Relaxed point defects in LaTh2Ni2N5 (Immm)

Each is one defect in a periodic cell, named by the atoms that it adds and removes. Nearby atoms may have rearranged, and its site needn't be the most stable one. Unless it was free, the lattice is the bulk crystal's, which may come from another functional.

One N vacancy (La9N44Ni18Th18), relaxed in PBEsol:
89
Lattice="0 -10.5746 0 5.7191 5.2873 -10.0101 22.8762 0 -20.0202" pbc="T T T"
N 26.752 -5.287 -28.164
N 26.689 -1.755 -27.976
N 26.689 1.755 -27.976
N 24.814 -5.287 -26.093
N 24.787 -1.773 -26.081
N 24.787 1.773 -26.081
N 22.876 0 -24.065
N 22.876 -3.506 -23.963
N 22.876 3.506 -23.963
Th 24.782 -5.287 -23.67
Th 24.789 -1.768 -23.668
Th 24.789 1.768 -23.668
N 20.97 -3.533 -22.074
Ni 22.876 0 -22.142
N 20.97 3.533 -22.074
Ni 22.876 -7.083 -21.891
Ni 22.876 -3.491 -21.891
N 21.033 0 -21.886
N 19.122 -7.068 -20.02
La 20.976 -5.287 -20.02
N 19.122 -3.506 -20.02
La 20.906 -1.783 -20.02
N 18.979 0 -20.02
La 20.906 1.783 -20.02
Ni 19.063 -7.046 -18.139
Ni 15.251 -3.528 -18.139
Ni 19.063 -3.528 -18.139
Ni 15.226 0 -18.11
Ni 19.088 0 -18.11
Ni 15.251 3.528 -18.139
N 17.157 -7.056 -18.003
N 17.157 -3.518 -18.003
N 17.157 0 -17.946
Th 17.157 -8.802 -16.373
Th 13.344 -5.287 -16.371
Th 17.157 -5.287 -16.397
Th 13.351 -1.768 -16.372
Th 17.157 -1.772 -16.373
Th 13.351 1.768 -16.372
N 15.246 -7.06 -16.071
N 15.246 -3.514 -16.071
N 15.22 0 -16.083
N 13.349 -1.773 -13.959
N 13.349 1.773 -13.959
N 13.376 -5.287 -13.948
Th 15.244 -7.056 -13.658
Th 11.438 -3.515 -13.658
Th 15.244 -3.519 -13.658
Th 15.251 0 -13.66
Th 11.438 3.515 -13.658
Th 11.438 0 -13.634
N 11.438 -5.287 -12.084
N 11.438 -1.769 -12.027
N 11.438 1.769 -12.027
Ni 13.344 -8.816 -11.891
Ni 9.507 -5.287 -11.921
Ni 13.369 -5.287 -11.921
Ni 9.532 -1.759 -11.891
Ni 13.344 -1.759 -11.891
Ni 9.532 1.759 -11.891
La 7.689 -7.07 -10.01
La 11.438 -7.034 -10.01
N 9.617 -5.287 -10.01
La 7.689 -3.505 -10.01
La 11.438 -3.541 -10.01
N 9.474 -1.781 -10.01
La 7.619 0 -10.01
La 11.438 0 -10.01
N 9.474 1.781 -10.01
N 7.562 -5.287 -8.144
Ni 5.719 -1.796 -8.139
Ni 5.719 1.796 -8.139
N 7.625 -8.82 -7.956
N 7.625 -1.755 -7.956
Ni 5.719 -5.287 -7.889
Th 3.806 -7.056 -6.362
Th 3.806 -3.519 -6.362
Th 3.813 0 -6.36
N 5.719 -8.794 -6.067
N 5.719 -1.781 -6.067
N 5.719 -5.287 -5.966
N 3.808 -7.06 -3.949
N 3.808 -3.514 -3.949
N 3.781 0 -3.938
N 1.906 -7.042 -2.054
N 1.906 -3.533 -2.054
N 1.843 0 -1.866
N 0 -7.102 0
N 0 -3.472 0
